Relaxed structures from a DFT study of NO adsorbed on Si-terminated NiSi2(111)

They can include metastable forms and reference structures, such as a clean host or a free molecule. Learned potentials proposed many of the starting structures, and made any amorphous part.

A slab (NNi36OSi72), relaxed in rev-vdW-DF2 with the first 54 atoms held:
110
Lattice="11.5344 0 0 -5.7672 9.9891 0 0 0 25" pbc="T T F"
Si 0 2.22 6
Si 3.845 2.22 6
Si 7.69 2.22 6
Si -1.922 5.55 6
Si 1.922 5.55 6
Si 5.767 5.55 6
Si -3.845 8.879 6
Si 0 8.879 6
Si 3.845 8.879 6
Ni 1.922 1.11 6.785
Ni 5.767 1.11 6.785
Ni 9.612 1.11 6.785
Ni 0 4.44 6.785
Ni 3.845 4.44 6.785
Ni 7.69 4.44 6.785
Ni -1.922 7.769 6.785
Ni 1.922 7.769 6.785
Ni 5.767 7.769 6.785
Si 0 0 7.57
Si 3.845 0 7.57
Si 7.69 0 7.57
Si -1.922 3.33 7.57
Si 1.922 3.33 7.57
Si 5.767 3.33 7.57
Si -3.845 6.659 7.57
Si 0 6.659 7.57
Si 3.845 6.659 7.57
Si 1.922 1.11 9.139
Si 5.767 1.11 9.139
Si 9.612 1.11 9.139
Si 0 4.44 9.139
Si 3.845 4.44 9.139
Si 7.69 4.44 9.139
Si -1.922 7.769 9.139
Si 1.922 7.769 9.139
Si 5.767 7.769 9.139
Ni 0 0 9.924
Ni 3.845 0 9.924
Ni 7.69 0 9.924
Ni -1.922 3.33 9.924
Ni 1.922 3.33 9.924
Ni 5.767 3.33 9.924
Ni -3.845 6.659 9.924
Ni 0 6.659 9.924
Ni 3.845 6.659 9.924
Si 0 2.22 10.709
Si 3.845 2.22 10.709
Si 7.69 2.22 10.709
Si -1.922 5.55 10.709
Si 1.922 5.55 10.709
Si 5.767 5.55 10.709
Si -3.845 8.879 10.709
Si 0 8.879 10.709
Si 3.845 8.879 10.709
Si -1.905 3.304 12.271
Si 1.971 3.302 12.277
Si 5.798 3.312 12.281
Si -3.842 6.658 12.267
Si 0.031 6.657 12.271
Si 3.888 6.66 12.278
Si -5.746 9.952 12.278
Si -1.892 9.971 12.281
Si 1.95 9.973 12.274
Ni 0.033 2.163 13.031
Ni 1.988 5.55 13.031
Ni -1.939 5.559 13.012
Ni 3.889 2.194 13.064
Ni 7.721 2.2 13.067
Ni 5.797 5.527 13.092
Ni -3.81 8.865 13.092
Ni 0.033 8.861 13.067
Ni 3.857 8.872 13.112
Si 0.022 4.427 13.618
Si 1.961 1.097 13.881
Si 5.81 1.085 13.882
Si 9.641 1.104 13.915
Si 3.875 4.412 13.881
Si 7.719 4.415 13.885
Si 1.942 7.748 13.915
Si -1.886 7.757 13.885
Si 5.79 7.756 13.882
Si 0.052 2.157 15.413
Si -1.921 5.549 15.36
Si 2.003 5.536 15.413
Si 3.924 2.174 15.457
Si 7.735 2.189 15.462
Si 5.827 5.516 15.486
Si -3.786 8.845 15.486
Si 0.049 8.855 15.462
Si 3.87 8.864 15.511
Ni 0.035 4.419 15.778
Ni 1.989 1.1 16.2
Ni 5.827 1.076 16.182
Ni 3.886 4.387 16.2
Ni 7.78 4.409 16.214
Ni -1.851 7.707 16.214
Ni 5.804 7.748 16.183
Ni 9.677 1.129 16.258
Ni 1.938 7.703 16.258
Si 5.827 3.3 16.922
Si 1.861 3.365 16.901
Si 3.889 6.61 16.931
Si -5.702 9.976 16.931
Si -1.866 9.952 16.922
Si 1.968 9.963 16.939
Si -1.719 3.458 17.036
Si -0.009 6.419 17.036
Si -3.795 6.631 16.952
N -0.266 4.593 17.722
O 0.92 3.909 18.279

A slab (NNi36OSi72), relaxed in rev-vdW-DF2 with the first 54 atoms held:
110
Lattice="11.5344 0 0 -5.7672 9.9891 0 0 0 25" pbc="T T F"
Si 0 2.22 6
Si 3.845 2.22 6
Si 7.69 2.22 6
Si -1.922 5.55 6
Si 1.922 5.55 6
Si 5.767 5.55 6
Si -3.845 8.879 6
Si 0 8.879 6
Si 3.845 8.879 6
Ni 1.922 1.11 6.785
Ni 5.767 1.11 6.785
Ni 9.612 1.11 6.785
Ni 0 4.44 6.785
Ni 3.845 4.44 6.785
Ni 7.69 4.44 6.785
Ni -1.922 7.769 6.785
Ni 1.922 7.769 6.785
Ni 5.767 7.769 6.785
Si 0 0 7.57
Si 3.845 0 7.57
Si 7.69 0 7.57
Si -1.922 3.33 7.57
Si 1.922 3.33 7.57
Si 5.767 3.33 7.57
Si -3.845 6.659 7.57
Si 0 6.659 7.57
Si 3.845 6.659 7.57
Si 1.922 1.11 9.139
Si 5.767 1.11 9.139
Si 9.612 1.11 9.139
Si 0 4.44 9.139
Si 3.845 4.44 9.139
Si 7.69 4.44 9.139
Si -1.922 7.769 9.139
Si 1.922 7.769 9.139
Si 5.767 7.769 9.139
Ni 0 0 9.924
Ni 3.845 0 9.924
Ni 7.69 0 9.924
Ni -1.922 3.33 9.924
Ni 1.922 3.33 9.924
Ni 5.767 3.33 9.924
Ni -3.845 6.659 9.924
Ni 0 6.659 9.924
Ni 3.845 6.659 9.924
Si 0 2.22 10.709
Si 3.845 2.22 10.709
Si 7.69 2.22 10.709
Si -1.922 5.55 10.709
Si 1.922 5.55 10.709
Si 5.767 5.55 10.709
Si -3.845 8.879 10.709
Si 0 8.879 10.709
Si 3.845 8.879 10.709
Si -1.889 3.31 12.28
Si 1.954 3.314 12.273
Si 5.797 3.305 12.274
Si 0.033 6.649 12.281
Si 3.87 6.647 12.265
Si -3.806 6.651 12.279
Si -5.738 9.977 12.276
Si -1.89 9.973 12.275
Si 1.94 9.951 12.272
Ni 7.719 2.163 13.036
Ni 5.79 5.54 13.034
Ni 0.037 2.204 13.062
Ni 3.878 2.203 13.059
Ni -1.875 5.54 13.055
Ni 1.965 5.532 13.069
Ni -3.812 8.87 13.054
Ni 0.013 8.864 13.107
Ni 3.876 8.859 13.068
Si 7.729 4.403 13.754
Si 5.805 7.751 13.847
Si 1.961 1.094 13.87
Si 5.796 1.099 13.905
Si 9.648 1.09 13.862
Si 0.043 4.423 13.864
Si 3.883 4.421 13.872
Si -1.911 7.743 13.913
Si 1.949 7.751 13.873
Si 0.051 2.198 15.448
Si 3.877 2.193 15.442
Si 7.747 2.152 15.415
Si 5.829 5.534 15.387
Si -3.798 8.887 15.445
Si -1.841 5.525 15.46
Si 2.001 5.534 15.46
Si 0.02 8.88 15.502
Si 3.882 8.852 15.451
Ni 7.792 4.372 15.969
Ni 5.824 7.752 16.139
Ni 1.968 1.099 16.174
Ni 5.815 1.147 16.239
Ni 9.665 1.07 16.17
Ni 0.091 4.421 16.171
Ni 3.952 4.423 16.194
Ni -1.927 7.734 16.239
Ni 1.953 7.754 16.177
Si -1.857 3.294 16.935
Si 2.009 3.317 16.901
Si 0.032 6.637 16.913
Si 3.905 6.648 16.91
Si -5.714 9.951 16.897
Si -1.886 9.98 16.935
Si 1.968 9.983 16.942
Si 7.64 6.513 16.953
Si 5.866 3.388 17.055
N 7.274 4.177 17.896
O 7.154 5.574 18.328

A slab (NNi36OSi72), relaxed in rev-vdW-DF2 with the first 54 atoms held:
110
Lattice="11.5344 0 0 -5.7672 9.9891 0 0 0 25" pbc="T T F"
Si 0 2.22 6
Si 3.845 2.22 6
Si 7.69 2.22 6
Si -1.922 5.55 6
Si 1.922 5.55 6
Si 5.767 5.55 6
Si -3.845 8.879 6
Si 0 8.879 6
Si 3.845 8.879 6
Ni 1.922 1.11 6.785
Ni 5.767 1.11 6.785
Ni 9.612 1.11 6.785
Ni 0 4.44 6.785
Ni 3.845 4.44 6.785
Ni 7.69 4.44 6.785
Ni -1.922 7.769 6.785
Ni 1.922 7.769 6.785
Ni 5.767 7.769 6.785
Si 0 0 7.57
Si 3.845 0 7.57
Si 7.69 0 7.57
Si -1.922 3.33 7.57
Si 1.922 3.33 7.57
Si 5.767 3.33 7.57
Si -3.845 6.659 7.57
Si 0 6.659 7.57
Si 3.845 6.659 7.57
Si 1.922 1.11 9.139
Si 5.767 1.11 9.139
Si 9.612 1.11 9.139
Si 0 4.44 9.139
Si 3.845 4.44 9.139
Si 7.69 4.44 9.139
Si -1.922 7.769 9.139
Si 1.922 7.769 9.139
Si 5.767 7.769 9.139
Ni 0 0 9.924
Ni 3.845 0 9.924
Ni 7.69 0 9.924
Ni -1.922 3.33 9.924
Ni 1.922 3.33 9.924
Ni 5.767 3.33 9.924
Ni -3.845 6.659 9.924
Ni 0 6.659 9.924
Ni 3.845 6.659 9.924
Si 0 2.22 10.709
Si 3.845 2.22 10.709
Si 7.69 2.22 10.709
Si -1.922 5.55 10.709
Si 1.922 5.55 10.709
Si 5.767 5.55 10.709
Si -3.845 8.879 10.709
Si 0 8.879 10.709
Si 3.845 8.879 10.709
Si -1.886 3.308 12.28
Si 1.944 3.311 12.281
Si 5.798 3.302 12.275
Si -3.805 6.648 12.274
Si 3.863 6.649 12.274
Si 0.029 6.66 12.271
Si -5.74 9.975 12.279
Si -1.893 9.969 12.276
Si 1.948 9.968 12.277
Ni -1.867 5.539 13.04
Ni 1.934 5.54 13.043
Ni 5.798 5.537 13.017
Ni 0.032 2.205 13.075
Ni 3.876 2.192 13.062
Ni 7.722 2.188 13.059
Ni -3.815 8.86 13.056
Ni 0.028 8.872 13.099
Ni 3.874 8.862 13.056
Si 3.857 4.431 13.818
Si 7.744 4.425 13.804
Si 1.956 1.077 13.878
Si 5.8 1.111 13.915
Si 9.644 1.071 13.877
Si 0.038 4.442 13.895
Si -1.907 7.746 13.897
Si 1.967 7.747 13.89
Si 5.794 7.761 13.868
Si 5.825 5.487 15.331
Si 0.05 2.194 15.451
Si 3.884 2.187 15.461
Si 7.752 2.179 15.459
Si -1.868 5.549 15.454
Si 1.983 5.56 15.463
Si -3.788 8.829 15.477
Si 3.884 8.819 15.483
Si 0.037 8.913 15.482
Ni 3.884 4.402 16.084
Ni 7.768 4.394 16.066
Ni 1.968 1.083 16.172
Ni 9.67 1.077 16.169
Ni 0.058 4.407 16.186
Ni 5.82 7.75 16.176
Ni -1.845 7.769 16.18
Ni 1.921 7.783 16.162
Ni 5.815 1.149 16.254
Si -1.884 3.313 16.878
Si 1.99 3.317 16.879
Si 0.045 6.633 16.89
Si -5.719 9.96 16.883
Si -1.877 9.978 16.923
Si 1.971 9.978 16.919
Si 5.827 3.402 16.994
Si 4.486 6.248 17.348
Si 7.202 6.259 17.317
N 5.855 5.599 18.395
O 5.852 4.147 18.552
